Relaxed structures from a DFT study of interstitial F in a stack of orthorhombic Hf0.5Zr0.5O2 between TiN(111) electrodes with 5.6 more O per nm²

They can include metastable forms and reference structures, such as a clean host or a free molecule. Learned potentials proposed many of the starting structures, and made any amorphous part.

A periodic cell (FHf36N60O162Ti80Zr36), relaxed in r2SCAN:
375
Lattice="15.1531 0 0 0 10.5307 0 -0.4786 1.3889 25.1728" pbc="T T T"
Ti 1.724 2.5 0.044
Ti 7.708 2.488 0.018
Ti 4.676 2.562 0.032
Ti 9.153 5.032 0.027
Ti 6.158 5.172 0.005
Ti 12.292 5.219 0.023
Ti 1.709 7.786 0.049
Ti 4.657 7.824 0.027
Ti 7.711 7.757 0.017
Ti 9.167 10.296 0.026
Ti 6.159 10.434 0
Ti 12.365 10.456 0.003
Ti 3.219 5.111 0.081
Ti 3.191 10.36 0.067
N 10.738 0.733 1.039
N 12.267 3.458 1.024
N 10.738 5.998 1.048
N 12.276 8.721 1.041
N 7.699 0.748 1.132
N 4.692 0.783 1.145
N 13.799 0.832 1.06
N 6.202 3.412 1.129
N 0.198 3.453 1.091
N 1.665 6.031 1.126
N 7.699 6.019 1.137
N 13.789 6.078 1.121
N 0.154 8.698 1.082
N 6.2 8.676 1.124
N 1.696 0.777 1.158
N 9.208 3.337 1.166
N 3.201 3.396 1.186
N 4.697 6.057 1.157
N 9.208 8.604 1.166
N 3.186 8.655 1.188
Ti 12.283 1.673 2.249
Ti 9.241 1.626 2.298
Ti 0.134 1.663 2.295
Ti 3.18 1.661 2.322
Ti 6.207 1.656 2.324
Ti 1.675 4.291 2.309
Ti 7.705 4.261 2.33
Ti 10.733 4.257 2.278
Ti 13.803 4.312 2.265
Ti 0.127 6.931 2.302
Ti 3.195 6.932 2.334
Ti 6.202 6.919 2.318
Ti 9.239 6.896 2.302
Ti 12.29 6.958 2.274
Ti 4.696 9.536 2.34
Ti 7.708 9.53 2.333
Ti 10.74 9.542 2.26
Ti 1.69 9.568 2.32
Ti 13.8 9.581 2.276
Ti 4.71 4.282 2.351
N 10.759 2.526 3.528
N 13.786 2.556 3.512
N 0.145 5.185 3.533
N 12.27 5.182 3.508
N 1.653 7.806 3.546
N 10.761 7.795 3.529
N 13.786 7.819 3.521
N 0.147 10.449 3.534
N 12.273 10.448 3.502
N 1.658 2.546 3.551
N 4.702 2.524 3.585
N 7.725 2.504 3.576
N 6.208 5.145 3.58
N 9.23 5.141 3.555
N 3.184 5.171 3.571
N 4.701 7.791 3.588
N 7.724 7.772 3.576
N 3.187 10.436 3.573
N 6.206 10.409 3.577
N 9.232 10.405 3.551
Ti 7.709 0.744 4.822
Ti 1.65 0.8 4.795
Ti 4.704 0.768 4.822
Ti 10.752 0.778 4.772
Ti 13.786 0.792 4.767
Ti 0.141 3.433 4.776
Ti 3.177 3.415 4.815
Ti 6.221 3.369 4.844
Ti 9.243 3.406 4.798
Ti 12.283 3.428 4.751
Ti 4.703 6.035 4.822
Ti 7.706 6.012 4.824
Ti 10.748 6.038 4.777
Ti 1.652 6.062 4.796
Ti 13.785 6.051 4.782
Ti 6.221 8.637 4.848
Ti 0.137 8.696 4.775
Ti 3.172 8.678 4.814
Ti 9.243 8.668 4.794
Ti 12.284 8.696 4.755
N 12.275 1.689 5.94
N 10.757 4.317 5.933
N 12.275 6.954 5.947
N 10.758 9.585 5.929
N 6.203 1.605 6.04
N 9.254 1.635 5.975
N 0.148 1.67 5.98
N 3.176 1.684 5.965
N 7.733 4.233 6.044
N 1.653 4.314 5.956
N 4.683 4.27 6.003
N 13.773 4.31 5.967
N 0.151 6.936 5.978
N 6.202 6.87 6.039
N 9.256 6.902 5.978
N 3.178 6.951 5.972
N 4.68 9.536 6.001
N 7.736 9.499 6.043
N 1.656 9.583 5.96
N 13.775 9.58 5.959
Ti 10.78 2.592 7.029
Ti 12.217 5.197 7.028
Ti 10.786 7.864 7.032
Ti 12.226 10.464 7.021
Ti 7.739 2.434 7.112
Ti 4.667 2.535 7.106
Ti 1.695 2.575 7.055
Ti 13.783 2.567 7.052
Ti 6.198 5.094 7.112
Ti 0.155 5.176 7.067
Ti 3.144 5.212 7.057
Ti 9.265 5.169 7.089
Ti 7.741 7.698 7.114
Ti 1.689 7.84 7.06
Ti 4.674 7.806 7.104
Ti 13.791 7.836 7.055
Ti 0.151 10.435 7.065
Ti 6.198 10.357 7.114
Ti 9.269 10.431 7.085
Ti 3.154 10.483 7.059
O 1.631 0.844 8.336
O 10.76 0.856 8.261
O 3.171 3.486 8.296
O 12.304 3.485 8.322
O 1.633 6.108 8.343
O 10.754 6.141 8.275
O 3.174 8.752 8.295
O 12.315 8.764 8.299
O 4.569 0.629 8.539
O 7.561 0.625 8.527
O 13.973 0.805 8.517
O 6.356 3.235 8.524
O 9.363 3.261 8.514
O -0.021 3.429 8.518
O 4.565 5.896 8.531
O 7.557 5.881 8.513
O 13.982 6.07 8.529
O 6.365 8.515 8.535
O 9.365 8.521 8.508
O -0.023 8.7 8.531
Hf 0.479 1.777 9.787
Hf 13.465 4.416 9.776
Hf 0.472 7.037 9.796
Hf 13.467 9.675 9.768
Hf 5.874 1.557 9.898
Hf 8.041 4.187 9.87
Hf 5.858 6.816 9.897
Hf 8.023 9.457 9.854
Hf 10.621 1.948 9.99
Hf 3.303 4.581 10.03
Hf 10.585 7.194 10.02
Hf 3.314 9.844 10.03
O 12.085 5.786 10.602
O 12.095 11.08 10.609
O 1.845 3.178 10.655
O 9.251 5.74 10.711
O 1.845 8.443 10.656
O 9.313 11.064 10.737
O 4.608 3.134 10.784
O 12.026 3.255 10.843
O 4.62 8.41 10.793
O 12.021 8.525 10.808
O 1.919 0.636 10.872
O 7.22 2.593 10.941
O 6.656 5.191 10.899
O 1.906 5.898 10.879
O 7.224 7.83 10.935
O 6.714 10.488 10.953
O 14.518 3.186 11.127
O 14.509 8.443 11.139
O 14.581 11.072 11.125
O 9.488 3.294 11.238
O 14.568 5.817 11.153
O 9.441 8.631 11.18
O 4.451 0.669 11.264
O 4.433 5.942 11.261
Zr 10.857 10.013 12.043
Zr 13.054 1.913 12.132
Zr 3.08 2.118 12.1
Zr 10.859 4.692 12.077
Zr 3.081 7.386 12.105
Zr 0.902 4.557 12.184
O 10.671 6.81 12.248
Zr 13.043 7.202 12.15
Zr 0.911 9.824 12.174
Zr 8.443 1.682 12.404
Zr 5.47 4.336 12.43
Zr 8.46 7.011 12.414
Zr 5.459 9.623 12.455
O 1.659 3.071 13.449
O 11.835 3.204 13.382
O 12.4 5.641 13.368
O 7.075 5.773 13.417
O 2.129 5.855 13.445
O 6.895 8.397 13.44
O 11.909 8.54 13.398
O 12.301 10.979 13.387
O 2.115 11.114 13.449
O 6.867 3.126 13.467
O 1.655 8.343 13.455
O 7.024 11.032 13.464
O 9.601 10.543 13.639
O 4.32 2.671 13.699
O 9.648 5.215 13.74
O 4.336 7.944 13.699
O 14.202 2.443 13.872
O -0.189 5.068 13.928
O 14.209 7.7 13.866
O -0.232 10.362 13.878
O 9.225 2.59 14.041
O 4.707 5.25 14.091
O 9.215 7.88 14.096
O 4.681 10.521 14.115
Hf 10.912 1.607 14.583
Hf 10.933 6.873 14.553
Hf 0.723 1.57 14.71
Hf 3.031 4.245 14.676
Hf 8.101 4.249 14.721
Hf 13.257 4.189 14.656
Hf 0.725 6.833 14.71
Hf 5.848 6.893 14.734
Hf 3.016 9.507 14.689
Hf 8.095 9.54 14.728
Hf 13.256 9.492 14.668
Hf 5.823 1.64 14.757
O 12.195 5.61 15.842
O 11.86 2.966 15.877
O 11.854 8.232 15.872
O 12.195 10.871 15.875
O 1.756 2.952 15.969
O 6.796 2.996 16.025
O 2.095 5.588 15.983
O 7.129 5.626 15.973
O 1.757 8.212 15.979
O 6.796 8.269 16
O 2.077 10.85 15.989
O 7.12 10.897 15.997
O 9.804 1.074 16.307
O 9.825 6.358 16.307
O -0.299 1.041 16.444
O 4.131 3.713 16.404
O 9.159 3.734 16.437
O 14.239 3.695 16.435
O -0.288 6.315 16.449
O 4.122 8.981 16.415
O 14.248 8.961 16.422
O 4.77 1.131 16.516
O 4.783 6.399 16.491
O 9.147 9.02 16.451
Zr 10.826 4.608 17.141
Zr 13.201 1.948 17.19
Zr 13.201 7.219 17.174
Zr 10.823 9.86 17.163
Zr 3.116 1.97 17.299
Zr 8.213 1.954 17.259
Zr 0.721 4.579 17.274
Zr 5.757 4.599 17.295
Zr 3.129 7.225 17.289
Zr 8.225 7.219 17.25
Zr 0.714 9.844 17.302
Zr 5.75 9.862 17.288
O 11.837 3.243 18.429
O 12.182 5.874 18.413
O 11.842 8.5 18.429
O 12.177 11.139 18.446
O 7.117 5.944 18.533
O 7.12 11.206 18.549
O 1.756 3.286 18.586
O 6.815 3.314 18.622
O 2.069 5.911 18.578
O 1.771 8.55 18.595
O 6.807 8.577 18.606
O 2.058 11.189 18.588
O 9.759 5.232 18.823
O 9.762 10.492 18.838
O 9.221 2.602 18.942
O 14.246 2.56 18.922
O 9.218 7.868 18.94
O 14.253 7.854 18.905
O 4.148 2.619 19.024
O -0.326 5.208 18.98
O 4.689 5.232 18.988
O 4.16 7.882 19.014
O -0.322 10.472 19.017
O 4.7 10.501 18.997
Hf 10.867 1.674 19.713
Hf 13.141 4.288 19.701
Hf 10.877 6.928 19.71
Hf 13.139 9.543 19.725
Hf 0.681 1.693 19.82
Hf 5.801 1.695 19.801
Hf 8.244 4.329 19.827
Hf 0.676 6.947 19.781
Hf 5.802 6.95 19.792
Hf 8.209 9.598 19.805
Hf 3.076 4.32 19.859
Hf 3.112 9.579 19.851
O 12.167 5.643 20.936
O 11.817 3.001 20.995
O 11.788 8.28 20.992
O 12.19 10.936 20.994
O 7.063 5.568 21.084
O 7.056 10.833 21.09
O 1.679 2.994 21.176
O 6.759 2.954 21.237
O 2.03 5.637 21.181
O 9.643 6.205 21.219
O 6.751 8.209 21.23
O 1.646 8.27 21.199
O 2.076 10.885 21.174
O 9.623 11.457 21.198
O 14.17 3.651 21.361
O 4.689 6.273 21.415
O -0.391 6.369 21.41
O 9.194 8.841 21.442
O 14.131 8.992 21.407
O 4.696 11.55 21.427
O 9.234 3.586 21.455
O -0.341 11.579 21.513
O 4.105 3.637 21.55
O 4.092 8.878 21.555
Zr 8.204 1.867 22.244
Zr 10.771 9.899 22.204
Zr 3.109 1.93 22.275
Zr 13.22 2.052 22.345
Zr 10.85 4.707 22.288
Zr 3.106 7.132 22.305
Zr 8.194 7.106 22.25
Zr 0.549 9.837 22.275
Zr 0.402 4.729 22.374
Zr 5.674 4.667 22.405
Zr 5.661 9.926 22.404
Zr 13.209 7.313 22.485
F 11.356 1.336 23.119
O 11.598 6.431 23.292
O 14.002 5.547 23.634
O 11.885 8.966 23.645
O 11.966 3.561 23.689
O -0.259 3.068 23.841
O 9.559 5.261 23.801
O 7.008 5.772 23.774
O -0.247 8.4 23.811
O 9.6 10.539 23.803
O 7.015 11.025 23.781
O 5.692 3.181 23.932
O 1.418 5.684 23.939
O 4.207 5.691 23.875
O 5.691 8.448 23.938
O 1.258 10.919 23.936
O 4.189 10.94 23.885
O 13.527 11.126 23.919
O 8.649 2.801 23.995
O 2.734 2.958 24.006
O 8.647 8.071 23.991
O 2.717 8.247 23.993
Ti 13.404 4.015 25.086
Ti -0.341 6.639 25.114
Ti 13.313 9.191 25.078
Ti 10.206 3.896 25.164
Ti 10.22 9.179 25.155
Ti -0.248 11.887 25.153

A periodic cell (FHf36N60O162Ti80Zr36), relaxed in r2SCAN:
375
Lattice="15.1531 0 0 0 10.5307 0 -0.4786 1.3889 25.1728" pbc="T T T"
Ti 1.75 2.493 0.04
Ti 7.723 2.486 0.02
Ti 10.713 2.51 -0.001
Ti 4.686 2.553 0.036
Ti 9.158 5.021 0.028
Ti 6.184 5.171 0.009
Ti 12.302 5.205 0.015
Ti 7.718 7.742 0.031
Ti 10.742 7.691 0.019
Ti 1.75 7.762 0.038
Ti 4.684 7.811 0.035
Ti 6.187 10.431 0.01
Ti 12.283 10.481 0.024
Ti 3.242 5.071 0.074
Ti 3.243 10.337 0.076
Ti 9.072 10.347 0.074
N 12.29 3.447 1.026
N 12.293 8.717 1.025
N 1.701 0.747 1.13
N 10.741 0.725 1.055
N 13.802 0.793 1.061
N 0.203 3.418 1.08
N 6.218 3.405 1.134
N 1.692 6.011 1.123
N 7.715 6.008 1.149
N 10.752 5.973 1.068
N 13.806 6.057 1.09
N 9.235 8.597 1.137
N 0.193 8.675 1.071
N 6.214 8.667 1.138
N 4.712 0.775 1.16
N 7.698 0.763 1.172
N 9.218 3.33 1.178
N 3.211 3.375 1.195
N 4.713 6.039 1.159
N 3.209 8.639 1.194
Ti 13.817 9.566 2.248
Ti 0.133 1.637 2.279
Ti 6.23 1.633 2.329
Ti 9.256 1.619 2.311
Ti 3.201 1.657 2.333
Ti 12.315 1.675 2.272
Ti 1.699 4.272 2.311
Ti 7.717 4.259 2.344
Ti 10.749 4.258 2.28
Ti 13.817 4.298 2.256
Ti 0.133 6.907 2.286
Ti 3.205 6.92 2.33
Ti 6.223 6.902 2.329
Ti 9.245 6.887 2.311
Ti 12.305 6.944 2.266
Ti 1.7 9.541 2.312
Ti 7.72 9.521 2.349
Ti 10.748 9.517 2.266
Ti 4.708 4.261 2.352
Ti 4.707 9.521 2.352
N 1.666 2.527 3.544
N 10.773 2.517 3.532
N 13.8 2.542 3.512
N 0.157 5.168 3.525
N 12.287 5.168 3.509
N 1.665 7.791 3.541
N 10.772 7.782 3.529
N 13.8 7.807 3.51
N 0.156 10.431 3.523
N 12.285 10.433 3.501
N 4.713 2.511 3.589
N 7.737 2.498 3.586
N 6.217 5.134 3.586
N 9.241 5.132 3.563
N 3.194 5.157 3.572
N 4.712 7.776 3.591
N 7.738 7.761 3.582
N 3.194 10.421 3.572
N 6.216 10.399 3.587
N 9.243 10.395 3.56
Ti 7.716 0.736 4.834
Ti 1.658 0.784 4.788
Ti 4.712 0.756 4.827
Ti 10.761 0.764 4.776
Ti 13.797 0.775 4.766
Ti 0.147 3.416 4.769
Ti 3.184 3.401 4.819
Ti 9.255 3.398 4.805
Ti 12.292 3.419 4.755
Ti 4.713 6.022 4.824
Ti 7.718 6.001 4.833
Ti 10.761 6.03 4.778
Ti 13.798 6.037 4.774
Ti 1.658 6.05 4.791
Ti 0.149 8.681 4.769
Ti 3.184 8.666 4.819
Ti 9.257 8.661 4.799
Ti 12.294 8.686 4.75
Ti 6.23 3.362 4.85
Ti 6.233 8.627 4.85
N 12.285 1.678 5.941
N 10.769 4.309 5.934
N 12.286 6.943 5.944
N 10.771 9.573 5.927
N 6.209 1.593 6.044
N 9.265 1.625 5.984
N 0.158 1.657 5.974
N 3.184 1.671 5.969
N 7.743 4.222 6.047
N 1.659 4.303 5.955
N 4.688 4.26 6.006
N 13.782 4.301 5.964
N 0.159 6.924 5.975
N 3.185 6.936 5.969
N 6.209 6.858 6.045
N 9.266 6.891 5.985
N 4.69 9.525 6.004
N 7.745 9.488 6.049
N 1.661 9.568 5.957
N 13.786 9.567 5.957
Ti 10.791 2.585 7.033
Ti 12.229 5.189 7.029
Ti 13.797 7.824 7.048
Ti 10.793 7.856 7.034
Ti 12.232 10.454 7.02
Ti 7.744 2.425 7.117
Ti 4.68 2.529 7.108
Ti 1.7 2.562 7.054
Ti 13.796 2.558 7.05
Ti 6.205 5.079 7.118
Ti 0.162 5.164 7.065
Ti 3.151 5.203 7.057
Ti 9.276 5.152 7.095
Ti 7.747 7.688 7.117
Ti 1.7 7.826 7.057
Ti 4.677 7.795 7.107
Ti 6.204 10.344 7.119
Ti 0.161 10.428 7.061
Ti 9.284 10.414 7.091
Ti 3.155 10.469 7.057
O 1.635 0.833 8.336
O 10.769 0.847 8.264
O 3.174 3.478 8.294
O 12.313 3.476 8.32
O 1.636 6.098 8.343
O 10.763 6.134 8.279
O 3.178 8.742 8.296
O 12.324 8.754 8.295
O 4.573 0.621 8.537
O 7.568 0.617 8.524
O 13.975 0.796 8.51
O 6.355 3.229 8.523
O 9.37 3.256 8.519
O -0.013 3.423 8.511
O 4.568 5.89 8.529
O 7.564 5.874 8.512
O 13.983 6.062 8.522
O 6.369 8.508 8.534
O 9.372 8.514 8.514
O -0.021 8.691 8.523
Hf 0.477 1.775 9.784
Hf 13.459 4.418 9.777
Hf 0.469 7.036 9.793
Hf 13.46 9.675 9.769
Hf 5.866 1.556 9.903
Hf 8.039 4.186 9.873
Hf 5.853 6.815 9.901
Hf 8.021 9.456 9.856
Hf 10.614 1.945 9.992
Hf 3.298 4.58 10.028
Hf 10.578 7.192 10.022
Hf 3.308 9.844 10.027
O 12.081 5.787 10.606
O 12.09 11.079 10.611
O 1.84 3.178 10.651
O 9.246 5.74 10.714
O 1.839 8.444 10.652
O 9.305 11.064 10.741
O 4.605 3.135 10.785
O 12.016 3.258 10.842
O 4.615 8.41 10.791
O 12.011 8.528 10.807
O 1.914 0.637 10.87
O 7.222 2.584 10.934
O 6.648 5.184 10.897
O 1.902 5.9 10.877
O 7.221 7.826 10.937
O 6.703 10.481 10.947
O 14.512 3.185 11.117
O 14.562 5.819 11.147
O 14.501 8.441 11.131
O 14.574 11.073 11.12
O 9.483 3.296 11.244
O 9.433 8.633 11.186
O 4.443 0.671 11.262
O 4.426 5.943 11.261
Zr 10.848 10.017 12.047
Zr 13.044 1.917 12.131
Zr 3.073 2.121 12.099
Zr 10.851 4.696 12.081
Zr 3.073 7.389 12.103
Zr 0.894 4.56 12.18
O 10.663 6.814 12.249
Zr 13.033 7.206 12.152
Zr 0.902 9.826 12.17
Zr 8.438 1.688 12.411
Zr 5.458 4.343 12.435
Zr 8.454 7.015 12.421
Zr 5.45 9.625 12.455
O 1.651 3.077 13.445
O 11.822 3.207 13.383
O 12.389 5.647 13.37
O 7.061 5.779 13.418
O 2.119 5.86 13.442
O 1.646 8.346 13.449
O 6.886 8.403 13.442
O 11.898 8.545 13.398
O 12.29 10.987 13.387
O 2.104 11.119 13.441
O 6.861 3.131 13.459
O 7.014 11.036 13.462
O 9.591 10.55 13.644
O 4.311 2.68 13.698
O 9.634 5.224 13.741
O 4.327 7.951 13.696
O 14.193 2.454 13.859
O -0.202 5.075 13.917
O 14.199 7.707 13.858
O -0.244 10.368 13.868
O 9.214 2.598 14.051
O 4.694 5.257 14.096
O 9.206 7.889 14.102
O 4.669 10.529 14.11
Hf 10.901 1.612 14.591
Hf 10.921 6.88 14.559
Hf 0.712 1.579 14.7
Hf 13.246 4.194 14.654
Hf 3.013 4.254 14.679
Hf 8.087 4.257 14.724
Hf 0.713 6.838 14.705
Hf 5.836 6.903 14.736
Hf 3.006 9.513 14.685
Hf 8.081 9.548 14.735
Hf 13.243 9.5 14.668
Hf 5.812 1.646 14.754
O 12.175 5.612 15.842
O 11.846 2.972 15.881
O 11.837 8.239 15.873
O 12.171 10.872 15.871
O 1.741 2.958 15.966
O 6.779 3.008 16.015
O 2.077 5.596 15.983
O 7.115 5.638 15.975
O 1.744 8.22 15.97
O 6.782 8.278 16.002
O 2.065 10.861 15.976
O 7.104 10.908 15.999
O 9.786 1.088 16.321
O 9.808 6.371 16.316
O 14.831 1.048 16.418
O 4.113 3.726 16.404
O 14.228 3.703 16.422
O -0.31 6.319 16.434
O 4.107 8.994 16.413
O 14.234 8.963 16.411
O 4.756 1.144 16.514
O 9.139 3.746 16.45
O 4.766 6.415 16.492
O 9.128 9.033 16.464
Zr 13.188 1.956 17.19
Zr 10.809 4.62 17.153
Zr 13.184 7.218 17.168
Zr 10.803 9.877 17.177
Zr 3.101 1.982 17.296
Zr 8.187 1.967 17.264
Zr 0.697 4.591 17.28
Zr 5.732 4.616 17.287
Zr 3.111 7.241 17.295
Zr 8.209 7.234 17.258
Zr 0.704 9.851 17.276
Zr 5.727 9.874 17.3
O 11.812 3.251 18.439
O 12.156 5.886 18.41
O 11.825 8.51 18.43
O 12.149 11.155 18.428
O 7.096 5.954 18.538
O 1.745 3.304 18.583
O 6.785 3.321 18.598
O 2.049 5.93 18.579
O 1.749 8.568 18.581
O 6.786 8.584 18.607
O 2.049 11.196 18.577
O 7.097 11.213 18.551
O 9.736 5.25 18.841
O 14.237 2.59 18.896
O 14.243 7.857 18.884
O 9.743 10.505 18.875
O 4.124 2.633 19.025
O 9.179 2.613 18.966
O -0.35 5.221 18.974
O 4.674 5.249 18.991
O 4.131 7.898 19.024
O 9.192 7.881 18.96
O -0.346 10.497 18.96
O 4.674 10.509 19.005
Hf 10.842 1.693 19.716
Hf 13.132 4.287 19.716
Hf 10.861 6.942 19.712
Hf 13.155 9.545 19.689
Hf 0.669 1.711 19.792
Hf 5.767 1.702 19.793
Hf 8.185 4.357 19.808
Hf 0.669 6.97 19.79
Hf 5.778 6.972 19.797
Hf 8.184 9.605 19.829
Hf 3.062 4.339 19.866
Hf 3.058 9.597 19.872
O 12.156 5.669 20.929
O 12.189 10.943 20.936
O 11.762 3.012 21.015
O 11.784 8.301 20.997
O 7.043 5.614 21.091
O 7.045 10.884 21.099
O 1.647 3.012 21.18
O 6.719 3.005 21.196
O 2.01 5.638 21.177
O 1.658 8.274 21.174
O 6.749 8.254 21.213
O 2.003 10.907 21.178
O 9.648 6.259 21.253
O 9.657 11.517 21.286
O 14.111 3.68 21.384
O 4.663 6.303 21.425
O -0.398 6.354 21.404
O 14.136 8.955 21.359
O 4.664 11.571 21.433
O 14.742 11.639 21.407
O 9.175 3.653 21.46
O 9.191 8.909 21.479
O 4.077 3.653 21.563
O 4.09 8.916 21.563
Zr 8.176 1.948 22.206
Zr 8.192 7.163 22.245
Zr 10.894 9.92 22.179
Zr 3.063 1.925 22.273
Zr 10.843 4.71 22.276
Zr 3.062 7.186 22.273
Zr 13.141 1.997 22.42
Zr 0.387 4.697 22.356
Zr 5.646 4.694 22.413
Zr 0.374 9.991 22.36
Zr 5.652 9.957 22.421
Zr 13.22 7.279 22.456
O 11.622 6.401 23.287
O 11.544 11.61 23.312
O 14 5.527 23.649
O 11.913 3.574 23.693
O 11.851 8.898 23.687
O 13.968 10.814 23.651
O -0.229 3.044 23.833
O 9.584 5.248 23.834
O 7.03 5.774 23.785
O -0.236 8.318 23.813
F 9.501 10.464 23.758
O 7.058 11.029 23.802
O 5.722 3.177 23.933
O 1.421 5.663 23.94
O 4.24 5.659 23.899
O 5.723 8.443 23.935
O 1.414 10.939 23.943
O 4.242 10.922 23.902
O 8.667 2.78 23.992
O 2.761 2.948 24.017
O 8.681 8.072 24.009
O 2.758 8.213 24.015
Ti 13.403 3.94 25.068
Ti -0.291 6.603 25.104
Ti 13.37 9.182 25.063
Ti -0.27 11.868 25.106
